Relaxed crystal structures

Nb48NiSi15 (P1), relaxed in r2SCAN:
{"group": "P1", "cell": {"a": 11.486, "b": 11.455, "c": 10.393, "alpha": 63.09, "beta": 116.95, "gamma": 101.84}, "sites": [["Nb", "1a", 0.5602, 0.0363, 0.1444], ["Nb", "1a", 0.4384, 0.9648, 0.3546], ["Nb", "1a", 0.5356, 0.4389, 0.6821], ["Nb", "1a", 0.4632, 0.5603, 0.8206], ["Nb", "1a", 0.9386, 0.4629, 0.1222], ["Nb", "1a", 0.0599, 0.5363, 0.3803], ["Nb", "1a", 0.9635, 0.0598, 0.085], ["Nb", "1a", 0.0357, 0.9405, 0.4174], ["Nb", "1a", 0.2303, 0.1044, 0.0533], ["Nb", "1a", 0.7656, 0.8955, 0.4479], ["Nb", "1a", 0.6033, 0.7659, 0.6573], ["Nb", "1a", 0.3934, 0.2312, 0.8437], ["Nb", "1a", 0.265, 0.3947, 0.9237], ["Nb", "1a", 0.7325, 0.605, 0.5771], ["Nb", "1a", 0.8952, 0.7331, 0.8202], ["Nb", "1a", 0.1058, 0.2652, 0.6845], ["Nb", "1a", 0.6642, 0.1535, 0.8986], ["Nb", "1a", 0.3343, 0.8474, 0.6034], ["Nb", "1a", 0.6524, 0.3342, 0.0528], ["Nb", "1a", 0.3477, 0.6656, 0.4491], ["Nb", "1a", 0.8339, 0.3471, 0.8869], ["Nb", "1a", 0.1646, 0.6529, 0.6141], ["Nb", "1a", 0.8464, 0.1654, 0.2345], ["Nb", "1a", 0.1528, 0.836, 0.2662], ["Nb", "1a", 0.5592, 0.0355, 0.6455], ["Nb", "1a", 0.4386, 0.9637, 0.857], ["Nb", "1a", 0.5355, 0.4403, 0.1808], ["Nb", "1a", 0.463, 0.5601, 0.3199], ["Nb", "1a", 0.9393, 0.4633, 0.6212], ["Nb", "1a", 0.0591, 0.5358, 0.8801], ["Nb", "1a", 0.96, 0.0613, 0.5832], ["Nb", "1a", 0.0368, 0.938, 0.9153], ["Nb", "1a", 0.232, 0.1023, 0.5574], ["Nb", "1a", 0.7666, 0.8958, 0.9478], ["Nb", "1a", 0.6037, 0.767, 0.1572], ["Nb", "1a", 0.3951, 0.233, 0.3431], ["Nb", "1a", 0.2659, 0.395, 0.4242], ["Nb", "1a", 0.7339, 0.6044, 0.0781], ["Nb", "1a", 0.8952, 0.7329, 0.321], ["Nb", "1a", 0.1035, 0.2674, 0.1814], ["Nb", "1a", 0.6631, 0.1533, 0.3987], ["Nb", "1a", 0.3327, 0.8505, 0.0971], ["Nb", "1a", 0.652, 0.3348, 0.5525], ["Nb", "1a", 0.345, 0.6669, 0.9481], ["Nb", "1a", 0.8344, 0.3478, 0.3875], ["Nb", "1a", 0.164, 0.6519, 0.1153], ["Nb", "1a", 0.8478, 0.165, 0.7327], ["Nb", "1a", 0.1542, 0.8371, 0.7698], ["Ni", "1a", 0.2198, 0.0472, 0.8246], ["Si", "1a", 0.7767, 0.9548, 0.6769], ["Si", "1a", 0.544, 0.7786, 0.8688], ["Si", "1a", 0.4543, 0.2205, 0.6334], ["Si", "1a", 0.2789, 0.456, 0.6465], ["Si", "1a", 0.7207, 0.544, 0.855], ["Si", "1a", 0.9559, 0.7219, 0.1032], ["Si", "1a", 0.044, 0.2777, 0.4007], ["Si", "1a", 0.2207, 0.0447, 0.3251], ["Si", "1a", 0.7785, 0.9557, 0.1771], ["Si", "1a", 0.5427, 0.7797, 0.3659], ["Si", "1a", 0.4542, 0.2205, 0.1325], ["Si", "1a", 0.2781, 0.4559, 0.1462], ["Si", "1a", 0.7203, 0.5445, 0.3546], ["Si", "1a", 0.9561, 0.7224, 0.6035], ["Si", "1a", 0.0427, 0.2784, 0.899]]}

Nb48Si15Sb (P1), relaxed in r2SCAN:
{"group": "P1", "cell": {"a": 11.507, "b": 11.515, "c": 10.448, "alpha": 63.05, "beta": 117.08, "gamma": 101.89}, "sites": [["Nb", "1a", 0.5602, 0.0363, 0.1444], ["Nb", "1a", 0.4416, 0.963, 0.3573], ["Nb", "1a", 0.5392, 0.4422, 0.6803], ["Nb", "1a", 0.4656, 0.5624, 0.8192], ["Nb", "1a", 0.9414, 0.4647, 0.1199], ["Nb", "1a", 0.0616, 0.5373, 0.379], ["Nb", "1a", 0.9645, 0.0613, 0.0857], ["Nb", "1a", 0.0373, 0.94, 0.4168], ["Nb", "1a", 0.2345, 0.1075, 0.0619], ["Nb", "1a", 0.7685, 0.897, 0.4475], ["Nb", "1a", 0.6058, 0.767, 0.6578], ["Nb", "1a", 0.4062, 0.2471, 0.8437], ["Nb", "1a", 0.268, 0.3969, 0.924], ["Nb", "1a", 0.7347, 0.6034, 0.5781], ["Nb", "1a", 0.8964, 0.7339, 0.8188], ["Nb", "1a", 0.1014, 0.2814, 0.673], ["Nb", "1a", 0.668, 0.1555, 0.8975], ["Nb", "1a", 0.3371, 0.8477, 0.6036], ["Nb", "1a", 0.6544, 0.336, 0.052], ["Nb", "1a", 0.3487, 0.6673, 0.4485], ["Nb", "1a", 0.8358, 0.3471, 0.8877], ["Nb", "1a", 0.1646, 0.6525, 0.6141], ["Nb", "1a", 0.8482, 0.1656, 0.2338], ["Nb", "1a", 0.1524, 0.8351, 0.2678], ["Nb", "1a", 0.5624, 0.038, 0.6438], ["Nb", "1a", 0.4521, 0.9646, 0.8591], ["Nb", "1a", 0.5374, 0.4412, 0.1807], ["Nb", "1a", 0.4656, 0.5601, 0.3209], ["Nb", "1a", 0.9388, 0.4647, 0.6212], ["Nb", "1a", 0.0614, 0.5374, 0.8799], ["Nb", "1a", 0.9602, 0.063, 0.5799], ["Nb", "1a", 0.0299, 0.9371, 0.9174], ["Nb", "1a", 0.2365, 0.1072, 0.5435], ["Nb", "1a", 0.7684, 0.896, 0.9488], ["Nb", "1a", 0.6058, 0.765, 0.1589], ["Nb", "1a", 0.3969, 0.2348, 0.3427], ["Nb", "1a", 0.2681, 0.3981, 0.4228], ["Nb", "1a", 0.7347, 0.6044, 0.0776], ["Nb", "1a", 0.8958, 0.7339, 0.3189], ["Nb", "1a", 0.1062, 0.2664, 0.1818], ["Nb", "1a", 0.6672, 0.1536, 0.3991], ["Nb", "1a", 0.3395, 0.8377, 0.1131], ["Nb", "1a", 0.6547, 0.3349, 0.5512], ["Nb", "1a", 0.3489, 0.6662, 0.9491], ["Nb", "1a", 0.8355, 0.3493, 0.3841], ["Nb", "1a", 0.1666, 0.654, 0.1144], ["Nb", "1a", 0.8485, 0.1652, 0.7335], ["Nb", "1a", 0.1517, 0.8294, 0.7645], ["Sb", "1a", 0.2275, 0.0481, 0.8274], ["Si", "1a", 0.7789, 0.9556, 0.6769], ["Si", "1a", 0.547, 0.7776, 0.8692], ["Si", "1a", 0.4575, 0.2234, 0.6321], ["Si", "1a", 0.2808, 0.46, 0.6447], ["Si", "1a", 0.7231, 0.545, 0.855], ["Si", "1a", 0.9559, 0.7203, 0.1028], ["Si", "1a", 0.0457, 0.2797, 0.3974], ["Si", "1a", 0.2229, 0.0429, 0.3255], ["Si", "1a", 0.778, 0.9566, 0.1756], ["Si", "1a", 0.5486, 0.7776, 0.3719], ["Si", "1a", 0.4581, 0.2226, 0.1338], ["Si", "1a", 0.2798, 0.4569, 0.1464], ["Si", "1a", 0.7224, 0.5444, 0.3544], ["Si", "1a", 0.9549, 0.7208, 0.6008], ["Si", "1a", 0.0449, 0.2799, 0.8987]]}

Nb48FeSi15 (P1), relaxed in r2SCAN:
{"group": "P1", "cell": {"a": 11.491, "b": 11.458, "c": 10.391, "alpha": 63.13, "beta": 116.94, "gamma": 101.82}, "sites": [["Nb", "1a", 0.5602, 0.0363, 0.1444], ["Nb", "1a", 0.4423, 0.9641, 0.3592], ["Nb", "1a", 0.54, 0.4416, 0.6834], ["Nb", "1a", 0.4668, 0.5615, 0.8229], ["Nb", "1a", 0.9421, 0.4636, 0.1252], ["Nb", "1a", 0.0623, 0.5372, 0.3833], ["Nb", "1a", 0.9671, 0.061, 0.0878], ["Nb", "1a", 0.0387, 0.9425, 0.4201], ["Nb", "1a", 0.236, 0.1046, 0.0612], ["Nb", "1a", 0.7686, 0.8963, 0.4501], ["Nb", "1a", 0.6075, 0.7668, 0.6602], ["Nb", "1a", 0.3983, 0.2353, 0.8433], ["Nb", "1a", 0.2693, 0.3961, 0.9268], ["Nb", "1a", 0.738, 0.6056, 0.5809], ["Nb", "1a", 0.8988, 0.7338, 0.8226], ["Nb", "1a", 0.1111, 0.2603, 0.6884], ["Nb", "1a", 0.6684, 0.1555, 0.8999], ["Nb", "1a", 0.3388, 0.8486, 0.6075], ["Nb", "1a", 0.6563, 0.3349, 0.0549], ["Nb", "1a", 0.3504, 0.6665, 0.4526], ["Nb", "1a", 0.8384, 0.3485, 0.8891], ["Nb", "1a", 0.1689, 0.6557, 0.6175], ["Nb", "1a", 0.8488, 0.1664, 0.2358], ["Nb", "1a", 0.1564, 0.8366, 0.271], ["Nb", "1a", 0.5637, 0.0369, 0.6479], ["Nb", "1a", 0.4457, 0.9648, 0.8616], ["Nb", "1a", 0.5405, 0.4408, 0.1844], ["Nb", "1a", 0.4676, 0.5594, 0.3245], ["Nb", "1a", 0.9455, 0.4646, 0.6245], ["Nb", "1a", 0.064, 0.5373, 0.8832], ["Nb", "1a", 0.9638, 0.061, 0.5856], ["Nb", "1a", 0.0406, 0.9407, 0.9172], ["Nb", "1a", 0.2369, 0.1024, 0.5637], ["Nb", "1a", 0.7706, 0.8972, 0.9503], ["Nb", "1a", 0.6083, 0.7661, 0.1615], ["Nb", "1a", 0.3998, 0.2343, 0.3457], ["Nb", "1a", 0.2691, 0.3958, 0.4283], ["Nb", "1a", 0.738, 0.6052, 0.0812], ["Nb", "1a", 0.8993, 0.7352, 0.3239], ["Nb", "1a", 0.1077, 0.2689, 0.1842], ["Nb", "1a", 0.6673, 0.1534, 0.4007], ["Nb", "1a", 0.3362, 0.8474, 0.1035], ["Nb", "1a", 0.6576, 0.3355, 0.5559], ["Nb", "1a", 0.3504, 0.6677, 0.9526], ["Nb", "1a", 0.8382, 0.3472, 0.3905], ["Nb", "1a", 0.167, 0.6513, 0.1191], ["Nb", "1a", 0.8515, 0.1664, 0.735], ["Nb", "1a", 0.1591, 0.839, 0.7739], ["Fe", "1a", 0.2339, 0.0501, 0.8427], ["Si", "1a", 0.7807, 0.9558, 0.6795], ["Si", "1a", 0.5487, 0.7789, 0.8723], ["Si", "1a", 0.4588, 0.2229, 0.6342], ["Si", "1a", 0.2803, 0.4577, 0.649], ["Si", "1a", 0.7247, 0.5449, 0.8579], ["Si", "1a", 0.9597, 0.7235, 0.1059], ["Si", "1a", 0.0476, 0.2774, 0.4029], ["Si", "1a", 0.2252, 0.0459, 0.3305], ["Si", "1a", 0.7806, 0.9572, 0.1785], ["Si", "1a", 0.547, 0.779, 0.3703], ["Si", "1a", 0.4585, 0.2221, 0.135], ["Si", "1a", 0.2827, 0.4566, 0.15], ["Si", "1a", 0.7262, 0.5449, 0.3585], ["Si", "1a", 0.9604, 0.7243, 0.6068], ["Si", "1a", 0.0476, 0.2788, 0.902]]}

Nb48InSi15 (P1), relaxed in r2SCAN:
{"group": "P1", "cell": {"a": 11.505, "b": 11.518, "c": 10.448, "alpha": 63.05, "beta": 117.11, "gamma": 101.92}, "sites": [["Nb", "1a", 0.5602, 0.0363, 0.1444], ["Nb", "1a", 0.4424, 0.9636, 0.3577], ["Nb", "1a", 0.5402, 0.4422, 0.6813], ["Nb", "1a", 0.4671, 0.5631, 0.82], ["Nb", "1a", 0.9421, 0.4644, 0.1212], ["Nb", "1a", 0.0632, 0.5373, 0.3799], ["Nb", "1a", 0.9651, 0.0617, 0.0868], ["Nb", "1a", 0.0383, 0.9399, 0.4178], ["Nb", "1a", 0.2329, 0.108, 0.0614], ["Nb", "1a", 0.7697, 0.8966, 0.4492], ["Nb", "1a", 0.6066, 0.767, 0.6584], ["Nb", "1a", 0.4084, 0.2483, 0.8462], ["Nb", "1a", 0.2687, 0.3966, 0.9244], ["Nb", "1a", 0.7349, 0.6039, 0.5785], ["Nb", "1a", 0.8972, 0.7339, 0.8199], ["Nb", "1a", 0.1018, 0.2846, 0.6735], ["Nb", "1a", 0.6691, 0.1557, 0.8986], ["Nb", "1a", 0.338, 0.8477, 0.604], ["Nb", "1a", 0.6556, 0.336, 0.0537], ["Nb", "1a", 0.35, 0.6679, 0.4483], ["Nb", "1a", 0.8362, 0.3477, 0.8887], ["Nb", "1a", 0.1652, 0.6522, 0.6143], ["Nb", "1a", 0.849, 0.1654, 0.2358], ["Nb", "1a", 0.1533, 0.836, 0.2676], ["Nb", "1a", 0.5633, 0.0379, 0.6454], ["Nb", "1a", 0.453, 0.9644, 0.86], ["Nb", "1a", 0.5375, 0.4416, 0.1809], ["Nb", "1a", 0.4662, 0.561, 0.3209], ["Nb", "1a", 0.9387, 0.4649, 0.6217], ["Nb", "1a", 0.0621, 0.5373, 0.8806], ["Nb", "1a", 0.9602, 0.0631, 0.5804], ["Nb", "1a", 0.0318, 0.9358, 0.9183], ["Nb", "1a", 0.2368, 0.1065, 0.5437], ["Nb", "1a", 0.7703, 0.8958, 0.9502], ["Nb", "1a", 0.6068, 0.765, 0.1592], ["Nb", "1a", 0.3977, 0.2351, 0.3437], ["Nb", "1a", 0.2695, 0.3979, 0.4237], ["Nb", "1a", 0.7359, 0.6046, 0.0787], ["Nb", "1a", 0.8965, 0.7336, 0.3201], ["Nb", "1a", 0.1068, 0.2671, 0.1824], ["Nb", "1a", 0.6676, 0.1538, 0.4006], ["Nb", "1a", 0.3401, 0.8394, 0.1117], ["Nb", "1a", 0.6546, 0.335, 0.5521], ["Nb", "1a", 0.349, 0.6671, 0.9488], ["Nb", "1a", 0.8361, 0.35, 0.3848], ["Nb", "1a", 0.1674, 0.6543, 0.1145], ["Nb", "1a", 0.8507, 0.1649, 0.7352], ["Nb", "1a", 0.1535, 0.8303, 0.7653], ["In", "1a", 0.2282, 0.0517, 0.8252], ["Si", "1a", 0.7796, 0.9557, 0.678], ["Si", "1a", 0.548, 0.7779, 0.8698], ["Si", "1a", 0.4574, 0.2222, 0.6348], ["Si", "1a", 0.2829, 0.4608, 0.6451], ["Si", "1a", 0.7238, 0.5452, 0.856], ["Si", "1a", 0.9573, 0.7201, 0.1042], ["Si", "1a", 0.0471, 0.2796, 0.3999], ["Si", "1a", 0.2236, 0.0433, 0.3259], ["Si", "1a", 0.7786, 0.9566, 0.1767], ["Si", "1a", 0.5492, 0.7789, 0.3712], ["Si", "1a", 0.4585, 0.2217, 0.1357], ["Si", "1a", 0.2807, 0.4572, 0.1466], ["Si", "1a", 0.7223, 0.5444, 0.355], ["Si", "1a", 0.9561, 0.7209, 0.602], ["Si", "1a", 0.0451, 0.2809, 0.8997]]}

Nb48GaSi15 (P1), relaxed in r2SCAN:
{"group": "P1", "cell": {"a": 11.489, "b": 11.478, "c": 10.417, "alpha": 63.03, "beta": 117, "gamma": 101.88}, "sites": [["Nb", "1a", 0.5602, 0.0363, 0.1444], ["Nb", "1a", 0.4404, 0.9639, 0.3558], ["Nb", "1a", 0.5373, 0.4403, 0.6811], ["Nb", "1a", 0.4645, 0.5609, 0.8196], ["Nb", "1a", 0.9404, 0.4638, 0.1209], ["Nb", "1a", 0.0612, 0.5366, 0.3794], ["Nb", "1a", 0.9641, 0.0603, 0.0852], ["Nb", "1a", 0.037, 0.94, 0.4164], ["Nb", "1a", 0.2329, 0.1053, 0.0546], ["Nb", "1a", 0.7672, 0.8959, 0.448], ["Nb", "1a", 0.6048, 0.7667, 0.6573], ["Nb", "1a", 0.3992, 0.238, 0.8442], ["Nb", "1a", 0.2668, 0.3959, 0.9236], ["Nb", "1a", 0.7339, 0.6041, 0.577], ["Nb", "1a", 0.8961, 0.7334, 0.8197], ["Nb", "1a", 0.1036, 0.2726, 0.6784], ["Nb", "1a", 0.6662, 0.1537, 0.8986], ["Nb", "1a", 0.3357, 0.8473, 0.6022], ["Nb", "1a", 0.6537, 0.335, 0.0524], ["Nb", "1a", 0.3481, 0.6661, 0.4483], ["Nb", "1a", 0.8352, 0.3471, 0.8871], ["Nb", "1a", 0.165, 0.6526, 0.6138], ["Nb", "1a", 0.8474, 0.1652, 0.2342], ["Nb", "1a", 0.1532, 0.8354, 0.2669], ["Nb", "1a", 0.5609, 0.0366, 0.6451], ["Nb", "1a", 0.4431, 0.9637, 0.8568], ["Nb", "1a", 0.5364, 0.4405, 0.1806], ["Nb", "1a", 0.4642, 0.5605, 0.3196], ["Nb", "1a", 0.9392, 0.4638, 0.6209], ["Nb", "1a", 0.0605, 0.5365, 0.8797], ["Nb", "1a", 0.962, 0.061, 0.5829], ["Nb", "1a", 0.0354, 0.9384, 0.9165], ["Nb", "1a", 0.2346, 0.1044, 0.5504], ["Nb", "1a", 0.7675, 0.8957, 0.9482], ["Nb", "1a", 0.6049, 0.7663, 0.1573], ["Nb", "1a", 0.3962, 0.2338, 0.3434], ["Nb", "1a", 0.2671, 0.3962, 0.4234], ["Nb", "1a", 0.7344, 0.6043, 0.0772], ["Nb", "1a", 0.8959, 0.7331, 0.3199], ["Nb", "1a", 0.1048, 0.2668, 0.1811], ["Nb", "1a", 0.6655, 0.1532, 0.3992], ["Nb", "1a", 0.3364, 0.8452, 0.1038], ["Nb", "1a", 0.6532, 0.3348, 0.5517], ["Nb", "1a", 0.3472, 0.666, 0.9482], ["Nb", "1a", 0.8352, 0.3482, 0.3859], ["Nb", "1a", 0.1657, 0.6535, 0.1138], ["Nb", "1a", 0.8483, 0.1649, 0.734], ["Nb", "1a", 0.1533, 0.8338, 0.7665], ["Ga", "1a", 0.2233, 0.0472, 0.823], ["Si", "1a", 0.7786, 0.9556, 0.6771], ["Si", "1a", 0.5453, 0.7782, 0.8684], ["Si", "1a", 0.4558, 0.2215, 0.6335], ["Si", "1a", 0.2799, 0.4574, 0.6456], ["Si", "1a", 0.7221, 0.5445, 0.8545], ["Si", "1a", 0.9563, 0.7213, 0.1026], ["Si", "1a", 0.0451, 0.2784, 0.399], ["Si", "1a", 0.2221, 0.0442, 0.3239], ["Si", "1a", 0.7786, 0.9558, 0.1768], ["Si", "1a", 0.5456, 0.7787, 0.3684], ["Si", "1a", 0.4563, 0.2215, 0.1334], ["Si", "1a", 0.2789, 0.4562, 0.1461], ["Si", "1a", 0.7214, 0.5444, 0.3541], ["Si", "1a", 0.9559, 0.7216, 0.602], ["Si", "1a", 0.0444, 0.279, 0.8986]]}

Nb48BeSi15 (P1), relaxed in r2SCAN:
{"group": "P1", "cell": {"a": 11.464, "b": 11.457, "c": 10.389, "alpha": 63.06, "beta": 116.93, "gamma": 101.86}, "sites": [["Nb", "1a", 0.5602, 0.0363, 0.1444], ["Nb", "1a", 0.4394, 0.9644, 0.355], ["Nb", "1a", 0.5356, 0.4388, 0.6815], ["Nb", "1a", 0.4634, 0.5596, 0.8199], ["Nb", "1a", 0.9396, 0.463, 0.1217], ["Nb", "1a", 0.0602, 0.5359, 0.38], ["Nb", "1a", 0.9636, 0.0595, 0.0843], ["Nb", "1a", 0.0362, 0.9397, 0.4157], ["Nb", "1a", 0.2318, 0.1034, 0.0488], ["Nb", "1a", 0.766, 0.895, 0.4478], ["Nb", "1a", 0.6037, 0.7658, 0.6571], ["Nb", "1a", 0.3918, 0.2288, 0.8439], ["Nb", "1a", 0.2659, 0.3951, 0.9233], ["Nb", "1a", 0.7331, 0.6047, 0.5763], ["Nb", "1a", 0.8957, 0.7333, 0.8203], ["Nb", "1a", 0.1066, 0.2623, 0.6839], ["Nb", "1a", 0.6648, 0.1527, 0.8991], ["Nb", "1a", 0.3341, 0.8467, 0.6017], ["Nb", "1a", 0.6525, 0.3342, 0.052], ["Nb", "1a", 0.3473, 0.6649, 0.4489], ["Nb", "1a", 0.8347, 0.347, 0.8865], ["Nb", "1a", 0.1656, 0.6529, 0.614], ["Nb", "1a", 0.8469, 0.1647, 0.2341], ["Nb", "1a", 0.1538, 0.8353, 0.2661], ["Nb", "1a", 0.5593, 0.0354, 0.6457], ["Nb", "1a", 0.4362, 0.9634, 0.8556], ["Nb", "1a", 0.5358, 0.4395, 0.1809], ["Nb", "1a", 0.4632, 0.56, 0.3191], ["Nb", "1a", 0.9403, 0.463, 0.6206], ["Nb", "1a", 0.0598, 0.5359, 0.8796], ["Nb", "1a", 0.9633, 0.0594, 0.5852], ["Nb", "1a", 0.0396, 0.9396, 0.915], ["Nb", "1a", 0.232, 0.1018, 0.558], ["Nb", "1a", 0.7667, 0.8954, 0.9473], ["Nb", "1a", 0.6039, 0.7664, 0.1567], ["Nb", "1a", 0.3955, 0.2328, 0.3441], ["Nb", "1a", 0.2664, 0.3943, 0.4244], ["Nb", "1a", 0.7338, 0.6041, 0.077], ["Nb", "1a", 0.8959, 0.733, 0.3204], ["Nb", "1a", 0.1035, 0.2664, 0.1807], ["Nb", "1a", 0.6641, 0.153, 0.3987], ["Nb", "1a", 0.3328, 0.8514, 0.0954], ["Nb", "1a", 0.6522, 0.3344, 0.5521], ["Nb", "1a", 0.346, 0.6655, 0.9484], ["Nb", "1a", 0.8349, 0.3465, 0.3876], ["Nb", "1a", 0.1648, 0.6524, 0.1139], ["Nb", "1a", 0.8476, 0.1646, 0.7338], ["Nb", "1a", 0.1546, 0.8382, 0.7686], ["Be", "1a", 0.2191, 0.0444, 0.821], ["Si", "1a", 0.7776, 0.9553, 0.6766], ["Si", "1a", 0.5437, 0.7787, 0.8679], ["Si", "1a", 0.4545, 0.2201, 0.6339], ["Si", "1a", 0.2785, 0.4547, 0.6464], ["Si", "1a", 0.7213, 0.5439, 0.8542], ["Si", "1a", 0.9563, 0.7221, 0.1024], ["Si", "1a", 0.0444, 0.2773, 0.3999], ["Si", "1a", 0.2215, 0.0448, 0.3234], ["Si", "1a", 0.7785, 0.9552, 0.177], ["Si", "1a", 0.5426, 0.7793, 0.3654], ["Si", "1a", 0.4546, 0.2206, 0.1326], ["Si", "1a", 0.2781, 0.4552, 0.1463], ["Si", "1a", 0.7212, 0.544, 0.3543], ["Si", "1a", 0.9567, 0.7223, 0.6033], ["Si", "1a", 0.0439, 0.2781, 0.8982]]}

Nb48Si15As (P1), relaxed in r2SCAN:
{"group": "P1", "cell": {"a": 11.486, "b": 11.474, "c": 10.416, "alpha": 63, "beta": 116.95, "gamma": 101.87}, "sites": [["Nb", "1a", 0.5602, 0.0363, 0.1444], ["Nb", "1a", 0.439, 0.9634, 0.3547], ["Nb", "1a", 0.5356, 0.44, 0.6797], ["Nb", "1a", 0.4625, 0.5602, 0.8182], ["Nb", "1a", 0.9391, 0.464, 0.1189], ["Nb", "1a", 0.0592, 0.5365, 0.378], ["Nb", "1a", 0.9629, 0.0597, 0.0833], ["Nb", "1a", 0.0355, 0.9401, 0.4148], ["Nb", "1a", 0.2338, 0.1045, 0.0542], ["Nb", "1a", 0.7655, 0.8961, 0.446], ["Nb", "1a", 0.6031, 0.7665, 0.656], ["Nb", "1a", 0.3967, 0.2361, 0.8421], ["Nb", "1a", 0.2654, 0.3958, 0.9226], ["Nb", "1a", 0.7327, 0.6038, 0.5757], ["Nb", "1a", 0.8948, 0.7338, 0.8178], ["Nb", "1a", 0.1021, 0.2692, 0.6774], ["Nb", "1a", 0.6643, 0.1529, 0.8971], ["Nb", "1a", 0.334, 0.8473, 0.6009], ["Nb", "1a", 0.6521, 0.3351, 0.0501], ["Nb", "1a", 0.3459, 0.6654, 0.4475], ["Nb", "1a", 0.8339, 0.3466, 0.8852], ["Nb", "1a", 0.1637, 0.6527, 0.6129], ["Nb", "1a", 0.8461, 0.1654, 0.2317], ["Nb", "1a", 0.1517, 0.8347, 0.2659], ["Nb", "1a", 0.5591, 0.0365, 0.643], ["Nb", "1a", 0.4409, 0.9638, 0.8551], ["Nb", "1a", 0.5354, 0.4403, 0.1794], ["Nb", "1a", 0.4627, 0.5601, 0.3184], ["Nb", "1a", 0.9384, 0.4636, 0.6195], ["Nb", "1a", 0.0591, 0.5365, 0.8783], ["Nb", "1a", 0.9607, 0.0607, 0.5812], ["Nb", "1a", 0.0331, 0.9399, 0.9143], ["Nb", "1a", 0.233, 0.1047, 0.5491], ["Nb", "1a", 0.7649, 0.8958, 0.9461], ["Nb", "1a", 0.6031, 0.7667, 0.1558], ["Nb", "1a", 0.3948, 0.2336, 0.3416], ["Nb", "1a", 0.2653, 0.3962, 0.422], ["Nb", "1a", 0.7326, 0.6043, 0.0753], ["Nb", "1a", 0.8946, 0.7333, 0.318], ["Nb", "1a", 0.1035, 0.2661, 0.1798], ["Nb", "1a", 0.6645, 0.1532, 0.3972], ["Nb", "1a", 0.3352, 0.8452, 0.1034], ["Nb", "1a", 0.6521, 0.3348, 0.55], ["Nb", "1a", 0.3455, 0.6655, 0.9471], ["Nb", "1a", 0.834, 0.3477, 0.3844], ["Nb", "1a", 0.1646, 0.6536, 0.1129], ["Nb", "1a", 0.8454, 0.1653, 0.7313], ["Nb", "1a", 0.1506, 0.8334, 0.7648], ["As", "1a", 0.2216, 0.0443, 0.8236], ["Si", "1a", 0.7769, 0.9555, 0.6754], ["Si", "1a", 0.5433, 0.7779, 0.867], ["Si", "1a", 0.4548, 0.2221, 0.6306], ["Si", "1a", 0.2773, 0.4561, 0.6449], ["Si", "1a", 0.7209, 0.5444, 0.8527], ["Si", "1a", 0.9544, 0.7218, 0.1004], ["Si", "1a", 0.0432, 0.2785, 0.3963], ["Si", "1a", 0.2208, 0.044, 0.3225], ["Si", "1a", 0.7776, 0.9557, 0.1755], ["Si", "1a", 0.544, 0.7777, 0.3679], ["Si", "1a", 0.4552, 0.2222, 0.1311], ["Si", "1a", 0.2772, 0.4559, 0.145], ["Si", "1a", 0.7205, 0.5445, 0.3525], ["Si", "1a", 0.9541, 0.7214, 0.6002], ["Si", "1a", 0.0433, 0.2779, 0.897]]}

Nb48Si15P (P1), relaxed in r2SCAN:
{"group": "P1", "cell": {"a": 11.472, "b": 11.462, "c": 10.402, "alpha": 62.99, "beta": 116.91, "gamma": 101.86}, "sites": [["Nb", "1a", 0.5602, 0.0363, 0.1444], ["Nb", "1a", 0.4381, 0.9636, 0.3541], ["Nb", "1a", 0.5344, 0.4391, 0.6796], ["Nb", "1a", 0.4615, 0.5592, 0.8181], ["Nb", "1a", 0.9383, 0.4635, 0.119], ["Nb", "1a", 0.0583, 0.536, 0.3782], ["Nb", "1a", 0.9624, 0.0592, 0.0824], ["Nb", "1a", 0.0348, 0.9399, 0.4142], ["Nb", "1a", 0.2335, 0.1031, 0.0506], ["Nb", "1a", 0.7644, 0.8957, 0.4455], ["Nb", "1a", 0.6022, 0.7661, 0.6554], ["Nb", "1a", 0.392, 0.2295, 0.842], ["Nb", "1a", 0.2646, 0.3954, 0.9222], ["Nb", "1a", 0.7321, 0.6041, 0.575], ["Nb", "1a", 0.8944, 0.7337, 0.8176], ["Nb", "1a", 0.1032, 0.2621, 0.6808], ["Nb", "1a", 0.663, 0.1519, 0.8972], ["Nb", "1a", 0.3328, 0.8468, 0.6002], ["Nb", "1a", 0.6513, 0.3346, 0.0493], ["Nb", "1a", 0.3449, 0.6643, 0.4476], ["Nb", "1a", 0.8334, 0.3465, 0.8843], ["Nb", "1a", 0.1639, 0.6529, 0.6127], ["Nb", "1a", 0.8455, 0.1651, 0.2311], ["Nb", "1a", 0.1517, 0.8345, 0.2653], ["Nb", "1a", 0.558, 0.0358, 0.6427], ["Nb", "1a", 0.4362, 0.9635, 0.8537], ["Nb", "1a", 0.5348, 0.4398, 0.1792], ["Nb", "1a", 0.4617, 0.5599, 0.3176], ["Nb", "1a", 0.9389, 0.4633, 0.619], ["Nb", "1a", 0.0585, 0.5361, 0.878], ["Nb", "1a", 0.9617, 0.0594, 0.5824], ["Nb", "1a", 0.0352, 0.9411, 0.9131], ["Nb", "1a", 0.2313, 0.1035, 0.553], ["Nb", "1a", 0.7639, 0.8957, 0.9452], ["Nb", "1a", 0.6022, 0.7671, 0.155], ["Nb", "1a", 0.3941, 0.2331, 0.3415], ["Nb", "1a", 0.2646, 0.3951, 0.4222], ["Nb", "1a", 0.732, 0.6041, 0.0748], ["Nb", "1a", 0.8945, 0.7333, 0.3177], ["Nb", "1a", 0.1024, 0.266, 0.1792], ["Nb", "1a", 0.6636, 0.1531, 0.3965], ["Nb", "1a", 0.3329, 0.8491, 0.0985], ["Nb", "1a", 0.6513, 0.3347, 0.5498], ["Nb", "1a", 0.3446, 0.665, 0.9471], ["Nb", "1a", 0.8335, 0.3466, 0.385], ["Nb", "1a", 0.1638, 0.653, 0.1126], ["Nb", "1a", 0.8446, 0.1652, 0.7309], ["Nb", "1a", 0.1508, 0.8357, 0.7656], ["P", "1a", 0.2189, 0.0422, 0.8222], ["Si", "1a", 0.7762, 0.9555, 0.6747], ["Si", "1a", 0.542, 0.7781, 0.8663], ["Si", "1a", 0.454, 0.2214, 0.6303], ["Si", "1a", 0.276, 0.4539, 0.6456], ["Si", "1a", 0.7202, 0.5441, 0.8521], ["Si", "1a", 0.9541, 0.7223, 0.0998], ["Si", "1a", 0.0425, 0.2779, 0.3963], ["Si", "1a", 0.2201, 0.0444, 0.3218], ["Si", "1a", 0.7774, 0.9552, 0.1754], ["Si", "1a", 0.542, 0.7779, 0.3661], ["Si", "1a", 0.4541, 0.2219, 0.1301], ["Si", "1a", 0.2764, 0.4552, 0.1448], ["Si", "1a", 0.7202, 0.5444, 0.3522], ["Si", "1a", 0.9543, 0.7218, 0.6004], ["Si", "1a", 0.043, 0.2772, 0.8965]]}
